Relaxed structures from a DFT study of CH3CHCH adsorbed on Si-terminated TaSi2(10-12)

They can include metastable forms and reference structures, such as a clean host or a free molecule. Learned potentials proposed many of the starting structures, and made any amorphous part.

A slab (C3H5Si60Ta27), relaxed in rev-vdW-DF2 with the first 45 atoms held:
95
Lattice="14.3049 0 0 -4.6427 10.6756 0 0 0 25" pbc="T T F"
Si 10.787 1.638 6
Si 6.519 2.264 6.038
Si -0.298 5.197 6
Si 9.74 5.822 6.038
Si 2.923 8.755 6
Si -1.344 9.381 6.038
Si 13.721 0.529 6.488
Si 2.636 4.087 6.488
Si 5.857 7.646 6.488
Ta 8.317 0.564 6.88
Si 4.068 1.101 6.86
Ta 11.538 4.123 6.88
Si 7.289 4.66 6.86
Ta 0.454 7.681 6.88
Si 10.509 8.218 6.86
Ta 0.257 3.004 7.31
Ta 3.478 6.563 7.31
Ta 6.698 10.121 7.31
Ta 1.67 0.107 7.74
Ta 4.891 3.665 7.74
Ta 8.112 7.224 7.74
Si 9.069 3.049 7.759
Si -2.015 6.607 7.759
Si 1.205 10.166 7.759
Si 12.182 1.921 8.132
Si 1.098 5.48 8.132
Si 4.319 9.038 8.132
Si 6.761 2.045 8.581
Si 2.493 2.671 8.62
Si 9.981 5.604 8.581
Si 5.714 6.229 8.62
Si -1.103 9.162 8.581
Si 8.935 9.788 8.62
Si 9.695 0.936 9.069
Si -1.389 4.494 9.069
Si 1.831 8.053 9.069
Si 0.042 1.508 9.442
Si 3.263 5.067 9.442
Si 6.483 8.625 9.442
Ta 4.291 0.971 9.461
Ta 7.512 4.53 9.461
Ta 10.733 8.088 9.461
Ta 10.536 3.411 9.891
Ta -0.548 6.97 9.891
Ta 2.672 10.528 9.891
Ta 11.951 0.511 10.301
Si 5.04 3.437 10.304
Ta 0.861 4.07 10.294
Si 8.27 6.998 10.349
Ta 4.084 7.621 10.323
Si -2.815 10.554 10.309
Si 8.184 2.321 10.687
Si 11.395 5.885 10.701
Si 0.315 9.443 10.697
Si 5.966 6.006 11.147
Si 2.703 2.457 11.245
Si 12.771 3.07 11.155
Si 1.696 6.631 11.166
Si 9.169 9.599 11.249
Si 4.925 10.19 11.187
Si 5.641 1.347 11.716
Si 8.865 4.91 11.719
Si -2.219 8.46 11.725
Ta 0.3 1.425 12.015
Ta 3.502 4.952 12.029
Ta 6.759 8.49 12.079
Si 10.399 1.918 12.208
Si -0.675 5.475 12.2
Si 2.521 9.053 12.171
Ta 3.322 0.229 12.382
Ta 6.538 3.754 12.368
Ta 9.758 7.379 12.467
Ta 7.913 0.905 12.823
Ta 11.136 4.473 12.839
Ta 0.055 8.03 12.843
Si 12.213 0.3 12.931
Si 1.131 3.848 12.933
Si 4.392 7.34 12.997
Si 4.13 2.645 13.239
Si -3.663 9.827 13.225
Si 6.5 6.068 13.486
Si 12.839 2.706 13.565
Si 8.873 3.284 13.62
Si 1.732 6.244 13.572
Si -2.184 6.848 13.627
Si 4.793 9.686 13.602
Si 1.005 10.425 13.616
C 7.823 7.391 13.891
H 7.438 8.403 14.205
C 8.966 7.045 14.702
H 9.101 5.971 14.883
H 9.242 8.972 15.659
C 9.362 7.9 15.88
H 10.409 7.731 16.17
H 8.729 7.654 16.753

A slab (C3H5Si60Ta27), relaxed in rev-vdW-DF2 with the first 45 atoms held:
95
Lattice="14.3049 0 0 -4.6427 10.6756 0 0 0 25" pbc="T T F"
Si 10.787 1.638 6
Si 6.519 2.264 6.038
Si -0.298 5.197 6
Si 9.74 5.822 6.038
Si 2.923 8.755 6
Si -1.344 9.381 6.038
Si 13.721 0.529 6.488
Si 2.636 4.087 6.488
Si 5.857 7.646 6.488
Ta 8.317 0.564 6.88
Si 4.068 1.101 6.86
Ta 11.538 4.123 6.88
Si 7.289 4.66 6.86
Ta 0.454 7.681 6.88
Si 10.509 8.218 6.86
Ta 0.257 3.004 7.31
Ta 3.478 6.563 7.31
Ta 6.698 10.121 7.31
Ta 1.67 0.107 7.74
Ta 4.891 3.665 7.74
Ta 8.112 7.224 7.74
Si 9.069 3.049 7.759
Si -2.015 6.607 7.759
Si 1.205 10.166 7.759
Si 12.182 1.921 8.132
Si 1.098 5.48 8.132
Si 4.319 9.038 8.132
Si 6.761 2.045 8.581
Si 2.493 2.671 8.62
Si 9.981 5.604 8.581
Si 5.714 6.229 8.62
Si -1.103 9.162 8.581
Si 8.935 9.788 8.62
Si 9.695 0.936 9.069
Si -1.389 4.494 9.069
Si 1.831 8.053 9.069
Si 0.042 1.508 9.442
Si 3.263 5.067 9.442
Si 6.483 8.625 9.442
Ta 4.291 0.971 9.461
Ta 7.512 4.53 9.461
Ta 10.733 8.088 9.461
Ta 10.536 3.411 9.891
Ta -0.548 6.97 9.891
Ta 2.672 10.528 9.891
Ta 11.947 0.515 10.299
Si 5.045 3.443 10.306
Ta 0.863 4.073 10.304
Si 8.271 7.007 10.306
Ta 4.086 7.635 10.304
Si -2.821 10.556 10.306
Si 8.174 2.32 10.707
Si 11.397 5.886 10.695
Si 0.318 9.431 10.691
Si 2.708 2.465 11.229
Si 12.78 3.079 11.169
Si 1.697 6.641 11.18
Si 4.911 10.193 11.16
Si 5.915 6.031 11.266
Si 9.146 9.58 11.256
Si 5.663 1.359 11.743
Si 8.878 4.933 11.692
Si -2.221 8.479 11.71
Ta 0.293 1.409 12.022
Ta 3.513 4.973 12.018
Ta 6.737 8.525 12.014
Si 10.4 1.92 12.196
Si -0.687 5.464 12.204
Si 2.515 9.055 12.208
Ta 3.3 0.246 12.382
Ta 6.543 3.803 12.362
Ta 9.761 7.352 12.382
Ta 11.132 4.464 12.833
Ta 0.034 7.992 12.809
Si 12.217 0.271 12.935
Ta 7.939 0.926 12.907
Si 4.335 7.402 12.95
Si 1.152 3.794 12.951
Si 4.088 2.698 13.237
Si 7.386 6.22 13.231
Si -3.706 9.786 13.237
Si 5.015 9.809 13.55
Si 12.77 2.649 13.573
Si 8.877 3.349 13.589
Si 1.629 6.144 13.579
Si -2.228 6.866 13.61
Si 0.855 10.324 13.637
C 6.712 0.215 14.914
H 6.349 2.315 15.099
C 7.019 1.488 15.363
H 2.632 10.065 15.37
H 8.438 2.727 16.445
C 7.958 1.74 16.506
H 8.742 0.972 16.561
H 7.385 1.714 17.45

A slab (C3H5Si60Ta27), relaxed in rev-vdW-DF2 with the first 45 atoms held:
95
Lattice="14.3049 0 0 -4.6427 10.6756 0 0 0 25" pbc="T T F"
Si 10.787 1.638 6
Si 6.519 2.264 6.038
Si -0.298 5.197 6
Si 9.74 5.822 6.038
Si 2.923 8.755 6
Si -1.344 9.381 6.038
Si 13.721 0.529 6.488
Si 2.636 4.087 6.488
Si 5.857 7.646 6.488
Ta 8.317 0.564 6.88
Si 4.068 1.101 6.86
Ta 11.538 4.123 6.88
Si 7.289 4.66 6.86
Ta 0.454 7.681 6.88
Si 10.509 8.218 6.86
Ta 0.257 3.004 7.31
Ta 3.478 6.563 7.31
Ta 6.698 10.121 7.31
Ta 1.67 0.107 7.74
Ta 4.891 3.665 7.74
Ta 8.112 7.224 7.74
Si 9.069 3.049 7.759
Si -2.015 6.607 7.759
Si 1.205 10.166 7.759
Si 12.182 1.921 8.132
Si 1.098 5.48 8.132
Si 4.319 9.038 8.132
Si 6.761 2.045 8.581
Si 2.493 2.671 8.62
Si 9.981 5.604 8.581
Si 5.714 6.229 8.62
Si -1.103 9.162 8.581
Si 8.935 9.788 8.62
Si 9.695 0.936 9.069
Si -1.389 4.494 9.069
Si 1.831 8.053 9.069
Si 0.042 1.508 9.442
Si 3.263 5.067 9.442
Si 6.483 8.625 9.442
Ta 4.291 0.971 9.461
Ta 7.512 4.53 9.461
Ta 10.733 8.088 9.461
Ta 10.536 3.411 9.891
Ta -0.548 6.97 9.891
Ta 2.672 10.528 9.891
Ta 11.951 0.517 10.306
Si 5.042 3.439 10.303
Ta 0.862 4.074 10.299
Si 8.268 6.998 10.309
Ta 4.084 7.632 10.305
Si -2.812 10.557 10.306
Si 8.181 2.313 10.697
Si 11.395 5.889 10.707
Si 0.315 9.444 10.697
Si 12.773 3.062 11.118
Si 5.927 6.024 11.232
Si 1.696 6.638 11.17
Si 4.916 10.199 11.183
Si 2.703 2.458 11.252
Si 9.141 9.582 11.268
Si 5.644 1.361 11.713
Si 8.883 4.909 11.732
Si -2.212 8.48 11.705
Ta 0.299 1.4 12.017
Ta 3.511 4.965 12.024
Ta 6.732 8.528 12.019
Si 10.378 1.945 12.233
Si -0.685 5.487 12.201
Si 2.536 9.029 12.209
Ta 3.319 0.231 12.382
Ta 6.517 3.805 12.378
Ta 9.759 7.356 12.379
Ta 7.899 0.879 12.821
Ta 0.044 8.02 12.832
Si 12.181 0.286 12.948
Si 1.139 3.841 12.93
Ta 11.168 4.461 12.894
Si 4.367 7.36 12.95
Si 4.151 2.665 13.234
Si 7.32 6.254 13.23
Si -3.695 9.777 13.235
Si 12.914 2.725 13.479
Si 8.705 3.224 13.644
Si 1.689 6.217 13.578
Si -2.222 6.904 13.616
Si 4.858 9.712 13.583
Si 0.993 10.422 13.613
C 9.75 4.176 14.855
H 9.436 5.195 15.117
H 11.065 2.605 15.443
C 10.874 3.682 15.498
H -1.61 4.253 16.527
H 11.428 5.509 16.509
C 11.611 4.428 16.569
H 11.262 4.07 17.554

A slab (C3H5Si60Ta27), relaxed in rev-vdW-DF2 with the first 45 atoms held:
95
Lattice="14.3049 0 0 -4.6427 10.6756 0 0 0 25" pbc="T T F"
Si 10.787 1.638 6
Si 6.519 2.264 6.038
Si -0.298 5.197 6
Si 9.74 5.822 6.038
Si 2.923 8.755 6
Si -1.344 9.381 6.038
Si 13.721 0.529 6.488
Si 2.636 4.087 6.488
Si 5.857 7.646 6.488
Ta 8.317 0.564 6.88
Si 4.068 1.101 6.86
Ta 11.538 4.123 6.88
Si 7.289 4.66 6.86
Ta 0.454 7.681 6.88
Si 10.509 8.218 6.86
Ta 0.257 3.004 7.31
Ta 3.478 6.563 7.31
Ta 6.698 10.121 7.31
Ta 1.67 0.107 7.74
Ta 4.891 3.665 7.74
Ta 8.112 7.224 7.74
Si 9.069 3.049 7.759
Si -2.015 6.607 7.759
Si 1.205 10.166 7.759
Si 12.182 1.921 8.132
Si 1.098 5.48 8.132
Si 4.319 9.038 8.132
Si 6.761 2.045 8.581
Si 2.493 2.671 8.62
Si 9.981 5.604 8.581
Si 5.714 6.229 8.62
Si -1.103 9.162 8.581
Si 8.935 9.788 8.62
Si 9.695 0.936 9.069
Si -1.389 4.494 9.069
Si 1.831 8.053 9.069
Si 0.042 1.508 9.442
Si 3.263 5.067 9.442
Si 6.483 8.625 9.442
Ta 4.291 0.971 9.461
Ta 7.512 4.53 9.461
Ta 10.733 8.088 9.461
Ta 10.536 3.411 9.891
Ta -0.548 6.97 9.891
Ta 2.672 10.528 9.891
Ta 11.947 0.513 10.3
Si 5.049 3.44 10.307
Ta 0.869 4.079 10.32
Si 8.26 6.997 10.31
Ta 4.083 7.63 10.302
Si -2.822 10.564 10.308
Si 8.178 2.326 10.697
Si 11.397 5.886 10.7
Si 0.305 9.453 10.697
Si 2.719 2.45 11.236
Si 12.778 3.077 11.18
Si 1.697 6.679 11.199
Si 9.144 9.579 11.248
Si 4.913 10.198 11.172
Si 5.928 6.016 11.253
Si 5.651 1.363 11.7
Si 8.868 4.921 11.72
Si -2.218 8.495 11.713
Ta 0.286 1.395 12.028
Ta 3.518 4.963 12.02
Ta 6.725 8.522 12.022
Si 10.399 1.922 12.203
Si -0.653 5.463 12.202
Si 2.53 9.045 12.191
Ta 3.316 0.233 12.388
Ta 6.543 3.788 12.385
Ta 9.745 7.36 12.386
Ta 7.91 0.91 12.841
Ta 11.135 4.453 12.839
Si 12.21 0.241 12.943
Si 4.358 7.382 12.937
Ta 0.033 8.016 12.882
Si 1.136 3.735 12.951
Si 4.152 2.667 13.236
Si 7.359 6.22 13.245
Si -3.729 9.775 13.244
Si 1.666 5.983 13.548
Si -2.256 6.841 13.513
Si 12.713 2.591 13.579
Si 8.862 3.308 13.619
Si 4.895 9.757 13.574
Si 0.989 10.463 13.599
C 1.126 7.183 14.828
H 1.821 7.926 15.239
H -0.701 6.178 15.329
C -0.21 7.16 15.307
H -0.212 9.107 16.257
C -0.667 8.115 16.38
H -1.759 8.238 16.386
H -0.369 7.719 17.367

A slab (C3H5Si60Ta27), relaxed in rev-vdW-DF2 with the first 45 atoms held:
95
Lattice="14.3049 0 0 -4.6427 10.6756 0 0 0 25" pbc="T T F"
Si 10.787 1.638 6
Si 6.519 2.264 6.038
Si -0.298 5.197 6
Si 9.74 5.822 6.038
Si 2.923 8.755 6
Si -1.344 9.381 6.038
Si 13.721 0.529 6.488
Si 2.636 4.087 6.488
Si 5.857 7.646 6.488
Ta 8.317 0.564 6.88
Si 4.068 1.101 6.86
Ta 11.538 4.123 6.88
Si 7.289 4.66 6.86
Ta 0.454 7.681 6.88
Si 10.509 8.218 6.86
Ta 0.257 3.004 7.31
Ta 3.478 6.563 7.31
Ta 6.698 10.121 7.31
Ta 1.67 0.107 7.74
Ta 4.891 3.665 7.74
Ta 8.112 7.224 7.74
Si 9.069 3.049 7.759
Si -2.015 6.607 7.759
Si 1.205 10.166 7.759
Si 12.182 1.921 8.132
Si 1.098 5.48 8.132
Si 4.319 9.038 8.132
Si 6.761 2.045 8.581
Si 2.493 2.671 8.62
Si 9.981 5.604 8.581
Si 5.714 6.229 8.62
Si -1.103 9.162 8.581
Si 8.935 9.788 8.62
Si 9.695 0.936 9.069
Si -1.389 4.494 9.069
Si 1.831 8.053 9.069
Si 0.042 1.508 9.442
Si 3.263 5.067 9.442
Si 6.483 8.625 9.442
Ta 4.291 0.971 9.461
Ta 7.512 4.53 9.461
Ta 10.733 8.088 9.461
Ta 10.536 3.411 9.891
Ta -0.548 6.97 9.891
Ta 2.672 10.528 9.891
Ta 11.958 0.506 10.309
Si 5.047 3.446 10.307
Ta 0.862 4.072 10.298
Si 8.253 7.003 10.303
Ta 4.084 7.631 10.299
Si -2.813 10.574 10.304
Si 8.18 2.327 10.697
Si 11.396 5.874 10.69
Si 0.325 9.441 10.69
Si 12.774 3.069 11.171
Si 1.698 6.64 11.168
Si 4.914 10.196 11.169
Si 2.704 2.469 11.254
Si 5.918 6.019 11.253
Si 9.156 9.575 11.294
Si 5.659 1.37 11.703
Si 8.866 4.923 11.705
Si -2.199 8.464 11.696
Ta 0.286 1.423 12.019
Ta 3.509 4.968 12.029
Ta 6.731 8.526 12.019
Si 10.39 1.911 12.218
Si -0.665 5.477 12.207
Si 2.531 9.033 12.198
Ta 3.343 0.237 12.357
Ta 6.543 3.792 12.378
Ta 9.754 7.331 12.399
Ta 7.91 0.907 12.836
Ta 11.128 4.445 12.818
Ta 0.065 8.044 12.817
Si 1.13 3.819 12.942
Si 4.353 7.384 12.943
Si 12.198 0.26 12.956
Si 4.154 2.662 13.234
Si 7.354 6.226 13.237
Si -3.633 9.917 13.27
Si 12.755 2.634 13.585
Si 8.865 3.319 13.618
Si 1.686 6.213 13.572
Si -2.301 6.785 13.619
Si 4.892 9.752 13.574
Si 1.002 10.449 13.618
C 10.515 8.465 14.425
H 9.579 8.223 14.955
C -2.554 7.989 15.159
H -1.777 8.756 15.285
H 10.769 6.425 16.32
C -2.803 7.234 16.459
H -1.873 6.789 16.841
H -3.192 7.926 17.224
